Relaxed structures from a DFT study of B on C's site next to interstitial H in SiC (F-43m)

They can include metastable forms and reference structures, such as a clean host or a free molecule. Learned potentials proposed many of the starting structures, and made any amorphous part.

A periodic cell (BC127HSi128), relaxed in DD-r2SCAN (15.3% exact exchange):
257
Lattice="-8.6886 8.6886 8.6886 8.6886 -8.6886 8.6886 8.6886 8.6886 -8.6886" pbc="T T T"
C 7.596 7.617 -7.596
Si 8.69 6.567 -6.466
C 7.596 5.436 -5.415
C 11.955 5.417 -5.403
C 5.43 7.604 -5.428
Si 4.347 4.347 -4.346
Si 8.678 4.345 -4.331
Si 6.512 6.518 -4.337
Si 4.343 8.688 -4.344
C 7.598 3.255 -3.251
C 11.947 3.251 -3.25
C 5.427 5.431 -3.253
C 9.773 5.429 -3.254
C 3.258 7.6 -3.26
C 7.602 7.607 -3.253
C 5.429 9.775 -3.257
Si 4.346 2.178 -2.176
Si 8.687 2.169 -2.167
Si 13.034 2.168 -2.166
Si 6.514 4.345 -2.169
Si 10.86 4.342 -2.168
Si 4.342 6.516 -2.171
Si 8.687 6.519 -2.169
Si 6.515 8.69 -2.169
Si 4.341 10.859 -2.174
C 3.258 1.094 -1.093
C 7.601 1.085 -1.084
C 11.947 1.082 -1.082
C 5.429 3.26 -1.085
C 9.774 3.256 -1.084
C 3.256 5.431 -1.085
C 7.602 5.43 -1.085
C 5.43 7.601 -1.085
C 3.26 9.768 -1.088
C 5.423 11.948 -1.085
Si 4.355 0.018 -0.004
Si 8.687 -0.002 0.002
Si 13.036 -0.002 0.002
Si 2.171 2.176 -0.002
Si 6.519 2.177 0.001
Si 10.86 2.17 0.002
Si 0.001 4.345 0.001
Si 4.343 4.345 0.001
Si 8.689 4.345 0.001
Si 2.171 6.516 0
Si 6.516 6.516 0.001
Si 4.345 8.685 0
Si 2.173 10.85 -0.002
Si 6.513 10.861 0.002
Si 4.337 13.034 0.001
C 3.266 -1.058 1.072
C 7.598 -1.088 1.086
C 11.949 -1.088 1.087
C 1.084 1.09 1.085
C 5.436 1.095 1.086
C 9.774 1.084 1.087
C 14.116 1.091 1.087
C -1.086 3.259 1.086
C 3.257 3.259 1.086
C 7.604 3.26 1.086
C 11.945 3.259 1.087
C 1.086 5.43 1.086
C 5.429 5.43 1.086
C 9.775 5.43 1.086
C -1.086 7.601 1.086
C 3.257 7.601 1.086
C 7.604 7.601 1.086
C 1.084 9.77 1.087
C 5.436 9.766 1.087
C 3.266 11.919 1.1
B 1.088 14.119 1.086
H 2.267 14.115 1.083
Si 4.336 -2.173 2.171
Si 13.037 -2.172 2.172
Si 2.173 0.011 2.175
Si 6.513 0 2.171
Si 10.861 -0.003 2.171
Si 15.2 0.007 2.174
Si -0.002 2.175 2.174
Si 4.345 2.176 2.173
Si 8.687 2.17 2.172
Si 13.031 2.173 2.172
Si -2.172 4.345 2.172
Si 2.171 4.345 2.173
Si 6.516 4.345 2.172
Si 10.859 4.344 2.172
Si 0.001 6.516 2.172
Si 4.343 6.516 2.172
Si 8.689 6.516 2.172
Si 2.171 8.685 2.174
Si 6.519 8.684 2.172
Si -0.01 10.848 2.172
Si 4.355 10.842 2.177
Si -2.163 13.036 2.169
Si 2.195 12.926 2.279
C 7.598 -3.258 3.257
C 11.949 -3.258 3.256
C 1.097 -1.05 3.294
C 5.423 -1.087 3.257
C 9.774 -1.091 3.254
C -1.087 1.091 3.263
C 3.26 1.093 3.261
C 7.6 1.083 3.256
C 11.947 1.085 3.256
C -3.258 3.259 3.257
C 1.085 3.26 3.26
C 5.43 3.26 3.258
C 9.774 3.257 3.257
C -1.084 5.43 3.256
C 3.256 5.43 3.258
C 7.602 5.43 3.257
C 1.086 7.6 3.26
C 5.429 7.601 3.257
C -1.091 9.767 3.261
C 3.258 9.767 3.265
C -3.254 11.949 3.257
C 1.065 11.9 3.306
C 5.431 11.943 3.262
Si 8.687 -4.343 4.342
Si 6.513 -2.173 4.344
Si 10.861 -2.173 4.342
Si 4.341 0.002 4.346
Si 8.687 -0.007 4.338
Si -2.174 2.175 4.346
Si 2.172 2.176 4.348
Si 6.515 2.17 4.342
Si 10.86 2.168 4.341
Si -0.001 4.345 4.346
Si 4.342 4.345 4.343
Si 8.687 4.342 4.342
Si -2.17 6.516 4.34
Si 2.172 6.515 4.347
Si 6.514 6.515 4.341
Si -0.002 8.684 4.347
Si 4.346 8.683 4.349
Si -2.173 10.861 4.344
Si 4.355 -4.349 4.363
Si 2.173 -2.169 4.355
Si 0.001 0.018 4.362
Si 2.173 10.833 4.372
C 7.601 -5.428 5.43
C 11.947 -5.426 5.426
C 5.436 -3.259 5.44
C 9.774 -3.258 5.428
C 3.26 -1.084 5.437
C 7.6 -1.088 5.428
C 1.086 1.099 5.444
C 5.429 1.085 5.43
C 9.775 1.073 5.418
C -1.088 3.26 5.434
C 3.258 3.26 5.432
C 7.601 3.254 5.426
C 11.949 3.256 5.424
C -3.253 5.431 5.422
C 1.085 5.43 5.433
C 5.427 5.429 5.426
C 9.773 5.431 5.426
C -1.087 7.6 5.431
C 3.259 7.599 5.435
C 7.598 7.605 5.423
C -3.259 9.776 5.429
C 1.083 9.759 5.446
C 5.43 9.773 5.432
Si 8.687 -6.511 6.514
Si 6.519 -4.344 6.521
Si 10.86 -4.343 6.514
Si 4.345 -2.172 6.521
Si 8.687 -2.173 6.515
Si 2.172 0.004 6.521
Si 6.515 -0.002 6.515
Si 10.86 -0.004 6.513
Si -0.001 2.179 6.524
Si 4.343 2.172 6.517
Si 8.69 2.154 6.499
Si -2.176 4.346 6.517
Si 2.173 4.346 6.519
Si 6.512 4.342 6.51
Si 10.861 4.342 6.506
Si -4.333 6.521 6.498
Si -0.002 6.515 6.519
Si 4.347 6.514 6.519
Si 8.678 6.516 6.504
Si -2.171 8.69 6.515
Si 2.172 8.679 6.526
Si 6.516 8.688 6.517
C 7.598 -7.595 7.6
C 5.429 -5.429 7.605
C 9.774 -5.428 7.601
C 3.257 -3.258 7.604
C 7.604 -3.258 7.605
C 1.085 -1.084 7.604
C 5.43 -1.087 7.604
C 9.774 -1.087 7.601
C -1.088 1.089 7.605
C 3.258 1.088 7.605
C 7.601 1.081 7.598
C 9.785 3.222 7.567
C 1.085 3.263 7.607
C 5.43 3.256 7.601
C -5.423 5.444 7.575
C -1.09 5.43 7.604
C 3.26 5.43 7.605
C 7.595 5.424 7.588
C -3.258 7.606 7.599
C 1.084 7.597 7.608
C 5.435 7.601 7.605
Si 8.689 4.294 8.638
Si -6.494 6.624 8.582
Si 8.678 -8.676 8.689
Si 6.514 -6.513 8.69
Si 4.343 -4.344 8.69
Si 2.171 -2.172 8.689
Si 6.516 -2.173 8.689
Si -0.001 0.002 8.689
Si 4.342 -0.001 8.689
Si 8.687 -0.003 8.687
Si 2.173 2.175 8.69
Si 6.512 2.165 8.687
Si -0.002 4.346 8.691
Si 4.348 4.344 8.689
Si -2.177 6.517 8.688
Si 2.173 6.514 8.691
Si 6.526 6.514 8.692
C 5.429 -3.258 9.775
C 3.256 -1.086 9.775
C 1.085 1.088 9.774
C 5.427 1.081 9.774
C 7.595 3.243 9.769
C -1.09 3.26 9.775
C 3.26 3.26 9.774
C -3.267 5.43 9.775
C 1.085 5.43 9.775
C 5.435 5.43 9.775
Si 4.343 -2.173 10.86
Si 2.172 0.002 10.859
Si 6.514 -0.003 10.86
Si -0.002 2.174 10.859
Si 4.347 2.174 10.859
Si -2.177 4.343 10.862
Si 2.173 4.347 10.858
Si -0.002 6.515 10.859
C 3.257 -3.258 11.946
C 1.086 -1.084 11.945
C 5.429 -1.087 11.945
C -1.087 1.087 11.945
C 3.259 1.09 11.943
C 1.084 3.264 11.941
Si 4.345 -4.345 13.029
Si 2.171 -2.17 13.03
Si -0.002 0.003 13.028
Si 4.346 0.004 13.027
Si -2.171 2.17 13.035
Si 2.172 2.182 13.023
C 3.258 -1.079 14.111
C 1.083 1.102 14.103
Si 2.173 0.027 15.178
C 1.065 -1.039 16.244

A periodic cell (BC127HSi128, charge +1, net moment 1 μB), relaxed in r2SCAN:
257
Lattice="-8.7133 8.7133 8.7133 8.7133 -8.7133 8.7133 8.7133 8.7133 -8.7133" pbc="T T T"
C 7.623 5.442 -5.443
C 9.817 7.596 -5.432
Si 8.715 4.351 -4.353
Si 6.527 6.517 -4.353
Si 10.909 6.513 -4.347
Si 8.747 8.595 -4.238
C 7.624 3.266 -3.266
C 5.441 5.439 -3.264
C 9.805 5.437 -3.26
C 3.268 7.625 -3.268
C 5.439 9.802 -3.256
C 3.266 11.981 -3.267
C 7.605 7.575 -3.218
Si 8.713 2.177 -2.176
Si 10.894 4.349 -2.173
Si 6.535 4.351 -2.175
Si 4.355 6.534 -2.177
Si 6.527 8.71 -2.16
Si 4.344 10.895 -2.167
Si 8.718 6.504 -2.147
C 7.623 1.089 -1.088
C 5.446 3.266 -1.089
C 9.802 3.264 -1.085
C 14.154 3.27 -1.096
C 3.268 5.448 -1.091
C 7.622 5.43 -1.073
C 5.441 7.621 -1.082
C 9.805 7.617 -1.08
C 3.264 9.802 -1.085
C 7.623 9.8 -1.085
C 1.089 11.979 -1.089
Si 4.356 0.002 -0.001
Si 8.711 0.001 0.001
Si 2.196 2.188 -0.022
Si 6.534 2.177 0.001
Si 10.89 2.177 0.001
Si 15.24 2.182 -0.018
Si 8.713 4.347 0.01
Si 4.361 4.36 -0.003
Si 2.181 6.542 -0.005
Si 6.535 6.532 0.006
Si 10.894 6.53 0.007
Si 4.355 8.714 0.005
Si 8.715 8.71 0.006
Si 2.175 10.891 0.003
Si -0.001 13.066 0
Si 4.353 13.072 0.005
Si 2.175 15.248 0
C 3.263 -1.089 1.09
C 7.624 -1.088 1.091
C 11.98 -1.089 1.089
C 1.104 1.102 1.061
C 5.443 1.089 1.09
C 9.802 1.089 1.09
C 14.152 1.089 1.079
C 3.272 3.272 1.084
C 7.622 3.262 1.094
C 11.981 3.267 1.09
C 5.446 5.446 1.091
C 9.802 5.442 1.093
C 1.091 5.454 1.082
C -1.089 7.626 1.088
C 3.267 7.626 1.09
C 7.624 7.623 1.091
C 1.088 9.802 1.09
C 5.446 9.802 1.09
C -1.09 11.98 1.089
C 3.268 11.979 1.089
C 1.092 14.154 1.089
Si 15.212 -0.054 2.124
Si 0.034 2.297 2.06
Si 4.356 -2.179 2.181
Si 8.711 -2.178 2.18
Si 2.178 0.001 2.18
Si 6.532 0.001 2.18
Si 10.887 0 2.178
Si 4.356 2.181 2.176
Si 8.711 2.177 2.18
Si 13.063 2.178 2.179
Si 2.196 4.379 2.169
Si 6.534 4.356 2.179
Si 10.89 4.356 2.18
Si 0.001 6.541 2.175
Si 4.361 6.541 2.177
Si 8.713 6.533 2.18
Si -2.177 8.714 2.179
Si 2.178 8.715 2.179
Si 6.537 8.714 2.179
Si 0 10.891 2.179
Si 4.357 10.89 2.18
Si -2.179 13.065 2.179
Si 2.18 13.065 2.181
Si 0.003 15.235 2.183
C 7.623 -3.266 3.267
C 5.443 -1.089 3.267
C 9.802 -1.088 3.267
C 14.152 -1.1 3.268
B -1.062 1.089 3.268
H 0.119 1.091 3.27
C 3.263 1.089 3.268
C 7.623 1.089 3.268
C 11.98 1.089 3.268
C 1.104 3.296 3.254
C 5.443 3.267 3.268
C 9.802 3.266 3.268
C -1.09 5.45 3.265
C 7.623 5.445 3.268
C 3.275 5.456 3.268
C -3.267 7.625 3.268
C 1.089 7.625 3.268
C 5.448 7.627 3.268
C -1.088 9.802 3.268
C 3.267 9.802 3.268
C -3.267 11.98 3.268
C 1.089 11.98 3.268
C 3.275 14.149 3.268
Si 8.713 -4.355 4.355
Si 6.534 -2.177 4.356
Si 10.89 -2.177 4.356
Si 4.356 -0.002 4.359
Si 8.711 0.002 4.355
Si 13.063 0 4.357
Si -2.215 2.232 4.411
Si 2.178 2.177 4.356
Si 6.532 2.177 4.356
Si 10.887 2.178 4.357
Si 0.003 4.37 4.352
Si 4.356 4.358 4.354
Si 8.711 4.356 4.356
Si 13.057 4.368 4.361
Si -2.179 6.54 4.357
Si 2.18 6.54 4.355
Si 6.535 6.535 4.355
Si -4.356 8.715 4.356
Si 0 8.714 4.357
Si 4.357 8.715 4.355
Si -2.177 10.891 4.356
Si 2.178 10.89 4.357
C 7.624 -5.444 5.444
C 5.446 -3.268 5.444
C 9.802 -3.264 5.443
C 7.622 -1.084 5.441
C 5.443 1.09 5.445
C 9.802 1.09 5.445
C 3.263 3.267 5.446
C 7.624 3.266 5.445
C -3.268 5.447 5.446
C 5.445 5.445 5.446
C 9.802 5.445 5.445
C 1.092 5.45 5.447
C -5.445 7.624 5.444
C -1.09 7.625 5.447
C 3.268 7.626 5.446
C 7.624 7.624 5.445
C -3.265 9.802 5.444
C 1.088 9.803 5.446
C 5.446 9.803 5.445
C 3.267 11.979 5.445
C 3.272 -1.094 5.451
C 1.104 1.076 5.475
C -1.072 3.287 5.466
Si 8.715 -6.531 6.53
Si 6.535 -4.354 6.53
Si 10.894 -4.352 6.528
Si 4.361 -2.182 6.539
Si 8.713 -2.169 6.526
Si 6.534 0.001 6.534
Si 10.89 0.001 6.534
Si 0.003 2.174 6.548
Si 4.356 2.176 6.536
Si 8.711 2.177 6.535
Si 2.175 4.357 6.535
Si 6.531 4.352 6.531
Si 10.887 4.358 6.537
Si -4.36 6.539 6.537
Si -0.001 6.539 6.535
Si 4.353 6.533 6.531
Si 8.712 6.535 6.531
Si -2.179 8.715 6.535
Si 2.175 8.713 6.532
Si 6.534 8.713 6.53
Si -4.352 10.893 6.529
Si 4.355 10.891 6.531
Si 2.196 -0.01 6.557
Si -2.186 4.371 6.55
C 7.623 -7.622 7.621
C 9.805 -5.439 7.616
C 3.268 -3.269 7.626
C 7.622 -3.252 7.609
C 5.446 -1.087 7.625
C 9.802 -1.086 7.621
C 3.275 1.089 7.634
C 7.623 1.09 7.623
C -3.268 3.268 7.626
C 1.092 3.268 7.629
C 5.445 3.267 7.624
C -5.446 5.445 7.624
C 3.267 5.446 7.625
C 7.627 5.44 7.619
C -1.087 5.451 7.63
C -3.268 7.624 7.625
C 1.089 7.625 7.625
C 5.446 7.624 7.623
C -5.438 9.802 7.615
C 3.264 9.803 7.621
Si 4.355 -4.356 8.713
Si 8.718 -4.325 8.682
Si 6.535 -2.173 8.71
Si 4.362 -0.001 8.719
Si 8.713 0.001 8.712
Si -2.179 2.178 8.719
Si 2.18 2.176 8.718
Si 6.535 2.176 8.713
Si -0.001 4.357 8.718
Si 4.353 4.352 8.712
Si -2.182 6.54 8.718
Si 2.173 6.533 8.712
Si 6.527 6.52 8.699
Si 4.344 8.71 8.702
C 7.605 -5.397 9.754
C 5.441 -3.261 9.8
C 3.267 -1.088 9.805
C 1.089 1.089 9.804
C 5.448 1.089 9.805
C -1.09 3.268 9.804
C 3.268 3.267 9.805
C -3.268 5.447 9.803
C 1.089 5.446 9.804
C 5.446 5.445 9.803
C 7.641 7.604 9.783
Si 6.527 -4.339 10.888
Si 4.355 -2.174 10.892
Si 2.178 0 10.893
Si 0 2.178 10.893
Si 4.357 2.177 10.893
Si -2.179 4.357 10.894
Si 2.175 4.354 10.892
Si 4.344 6.524 10.888
C 5.439 -5.435 11.981
C 3.264 -3.264 11.98
C 1.088 -1.089 11.981
C -1.088 1.089 11.981
C 3.267 1.089 11.981
C -3.265 3.265 11.981
C 1.088 3.267 11.981
C 3.264 5.442 11.982
Si 2.175 -2.176 13.07
Si 0 0 13.069
Si -2.177 2.178 13.069
Si 2.178 2.178 13.069
Si -4.352 4.351 13.071
Si 4.355 4.352 13.07
C 1.089 1.089 14.158
C 3.267 3.266 14.157
Si 2.18 0.002 15.244
C 1.092 -1.09 16.333
Si 0.003 0.005 17.414

A periodic cell (BC127HSi128), relaxed in r2SCAN:
257
Lattice="-8.7133 8.7133 8.7133 8.7133 -8.7133 8.7133 8.7133 8.7133 -8.7133" pbc="T T T"
C 7.617 7.639 -7.618
Si 8.715 6.585 -6.485
C 11.989 5.432 -5.418
C 7.617 5.452 -5.431
C 5.445 7.626 -5.444
Si 4.36 4.359 -4.359
Si 4.356 8.713 -4.357
Si 8.703 4.357 -4.344
Si 6.53 6.537 -4.35
C 7.619 3.265 -3.26
C 11.981 3.261 -3.259
C 5.443 5.447 -3.263
C 9.801 5.445 -3.263
C 3.267 7.622 -3.269
C 7.623 7.628 -3.263
C 5.445 9.803 -3.267
Si 4.358 2.184 -2.182
Si 8.712 2.175 -2.173
Si 13.071 2.174 -2.172
Si 6.532 4.358 -2.175
Si 10.891 4.355 -2.175
Si 4.355 6.534 -2.177
Si 8.712 6.537 -2.176
Si 6.533 8.715 -2.176
Si 4.354 10.89 -2.18
C 3.268 1.097 -1.096
C 7.623 1.088 -1.087
C 11.981 1.085 -1.085
C 5.445 3.269 -1.088
C 9.802 3.266 -1.087
C 3.266 5.446 -1.089
C 7.624 5.446 -1.088
C 5.446 7.622 -1.088
C 3.269 9.796 -1.091
C 5.438 11.982 -1.088
Si 4.368 0.018 -0.004
Si 8.711 -0.002 0.002
Si 13.073 -0.002 0.002
Si 2.178 2.182 -0.002
Si 6.538 2.183 0.001
Si 10.891 2.176 0.002
Si 0.001 4.357 0.001
Si 4.355 4.358 0.001
Si 8.714 4.357 0.001
Si 2.177 6.534 0
Si 6.535 6.534 0.001
Si 4.357 8.709 0
Si 2.179 10.881 -0.003
Si 6.532 10.892 0.002
Si 4.349 13.071 0.001
C 3.275 -1.061 1.076
C 7.62 -1.091 1.09
C 11.983 -1.091 1.09
C 1.088 1.093 1.088
C 5.451 1.098 1.089
C 9.801 1.087 1.09
C 14.156 1.094 1.09
C -1.089 3.269 1.089
C 3.266 3.269 1.089
C 7.626 3.269 1.09
C 11.979 3.268 1.09
C 1.089 5.446 1.089
C 5.445 5.446 1.089
C 9.803 5.446 1.089
C -1.089 7.623 1.089
C 3.266 7.623 1.089
C 7.626 7.622 1.089
C 1.088 9.798 1.09
C 5.451 9.793 1.09
C 3.275 11.953 1.103
B 1.091 14.159 1.089
H 2.274 14.156 1.086
Si 4.349 -2.179 2.178
Si 13.074 -2.179 2.178
Si 2.179 0.011 2.181
Si 6.532 0 2.177
Si 10.892 -0.003 2.177
Si 15.244 0.007 2.18
Si -0.002 2.181 2.181
Si 4.357 2.182 2.179
Si 8.712 2.177 2.178
Si 13.068 2.179 2.178
Si -2.178 4.357 2.178
Si 2.177 4.357 2.179
Si 6.535 4.357 2.178
Si 10.89 4.356 2.178
Si 0.001 6.534 2.178
Si 4.355 6.534 2.178
Si 8.714 6.534 2.178
Si 2.178 8.71 2.18
Si 6.538 8.709 2.178
Si -0.01 10.879 2.178
Si 4.368 10.873 2.183
Si -2.169 13.073 2.176
Si 2.201 12.963 2.286
C 7.62 -3.267 3.266
C 11.983 -3.267 3.266
C 1.1 -1.053 3.303
C 5.438 -1.09 3.267
C 9.802 -1.094 3.263
C -1.09 1.094 3.272
C 3.269 1.096 3.27
C 7.622 1.086 3.266
C 11.981 1.088 3.266
C -3.268 3.268 3.266
C 1.088 3.269 3.269
C 5.446 3.269 3.267
C 9.802 3.266 3.266
C -1.088 5.446 3.266
C 3.266 5.446 3.267
C 7.624 5.446 3.266
C 1.089 7.622 3.269
C 5.445 7.622 3.266
C -1.094 9.795 3.271
C 3.268 9.794 3.275
C 1.068 11.933 3.315
C -3.263 11.983 3.266
C 5.446 11.977 3.272
Si 8.712 -0.007 4.35
Si 4.368 -4.361 4.375
Si 8.711 -4.355 4.355
Si 2.179 -2.176 4.368
Si 6.532 -2.18 4.357
Si 10.892 -2.18 4.354
Si 0.001 0.018 4.375
Si 4.354 0.002 4.359
Si -2.18 2.181 4.359
Si 2.178 2.182 4.361
Si 6.533 2.177 4.354
Si 10.891 2.175 4.353
Si -0.001 4.357 4.358
Si 4.355 4.357 4.356
Si 8.712 4.354 4.354
Si -2.176 6.535 4.352
Si 2.178 6.533 4.359
Si 6.532 6.534 4.354
Si -0.002 8.708 4.36
Si 4.358 8.707 4.361
Si -2.179 10.892 4.357
Si 2.179 10.864 4.384
C 7.623 -5.444 5.445
C 11.981 -5.442 5.442
C 9.801 -3.267 5.444
C 7.622 -1.091 5.443
C 5.445 1.089 5.445
C 9.803 1.076 5.433
C -1.092 3.27 5.449
C 3.267 3.27 5.448
C 7.623 3.263 5.441
C 11.983 3.265 5.44
C -3.262 5.446 5.437
C 1.088 5.445 5.448
C 5.443 5.445 5.441
C 9.801 5.447 5.442
C -1.09 7.622 5.447
C 7.619 7.627 5.439
C -3.268 9.804 5.445
C 5.445 9.801 5.447
C 5.451 -3.268 5.455
C 3.269 -1.087 5.452
C 1.089 1.102 5.459
C 3.268 7.62 5.45
C 1.086 9.787 5.462
Si 8.712 -6.53 6.532
Si 6.538 -4.356 6.54
Si 10.891 -4.355 6.533
Si 4.357 -2.178 6.539
Si 8.712 -2.179 6.534
Si 2.178 0.004 6.539
Si 6.533 -0.002 6.534
Si 10.891 -0.004 6.531
Si -0.001 2.185 6.542
Si 4.356 2.178 6.535
Si 8.714 2.161 6.517
Si -2.182 4.358 6.535
Si 2.179 4.358 6.538
Si 6.53 4.355 6.528
Si 10.892 4.354 6.525
Si -4.346 6.539 6.517
Si -0.002 6.533 6.538
Si 4.36 6.533 6.537
Si 8.703 6.534 6.522
Si -2.177 8.715 6.534
Si 2.179 8.704 6.545
Si 6.534 8.713 6.535
C 7.619 -7.617 7.622
C 5.445 -5.445 7.626
C 9.802 -5.444 7.623
C 3.266 -3.267 7.626
C 7.626 -3.267 7.626
C 1.088 -1.088 7.626
C 5.446 -1.09 7.626
C 9.802 -1.091 7.623
C -1.092 1.092 7.627
C 3.267 1.091 7.627
C 7.623 1.085 7.62
C 9.813 3.232 7.589
C 1.088 3.272 7.629
C 5.445 3.266 7.623
C -1.094 5.446 7.626
C 3.269 5.445 7.626
C 7.617 5.44 7.609
C -5.438 5.46 7.597
C -3.267 7.628 7.621
C 1.087 7.619 7.63
C 5.45 7.622 7.626
Si -6.512 6.642 8.607
Si 8.703 -8.701 8.714
Si 6.532 -6.532 8.715
Si 4.355 -4.356 8.714
Si 2.177 -2.178 8.714
Si 6.535 -2.179 8.714
Si -0.001 0.002 8.714
Si 4.355 -0.001 8.714
Si 8.712 -0.003 8.711
Si 2.179 2.181 8.715
Si 6.53 2.171 8.712
Si 8.714 4.307 8.663
Si -0.002 4.359 8.715
Si 4.361 4.357 8.714
Si -2.183 6.536 8.713
Si 2.179 6.532 8.716
Si 6.544 6.532 8.716
C 5.445 -3.268 9.803
C 3.266 -1.09 9.802
C 1.088 1.091 9.802
C 5.443 1.085 9.802
C -1.094 3.269 9.803
C 3.269 3.269 9.802
C 7.617 3.253 9.797
C -3.276 5.446 9.803
C 1.088 5.446 9.803
C 5.451 5.446 9.803
Si 4.355 -2.179 10.891
Si 2.178 0.002 10.89
Si 6.532 -0.003 10.891
Si -0.002 2.181 10.89
Si 4.36 2.181 10.89
Si -2.183 4.356 10.893
Si 2.179 4.359 10.889
Si -0.002 6.533 10.89
C 3.266 -3.268 11.98
C 1.089 -1.087 11.979
C 5.445 -1.091 11.979
C -1.09 1.09 11.979
C 3.268 1.093 11.977
C 1.087 3.273 11.975
Si 4.357 -4.357 13.066
Si 2.178 -2.177 13.067
Si -0.002 0.003 13.065
Si 4.358 0.004 13.064
Si -2.177 2.177 13.072
Si 2.179 2.188 13.061
C 1.086 1.105 14.144
C 3.268 -1.082 14.151
Si 2.179 0.027 15.221
C 1.068 -1.042 16.29
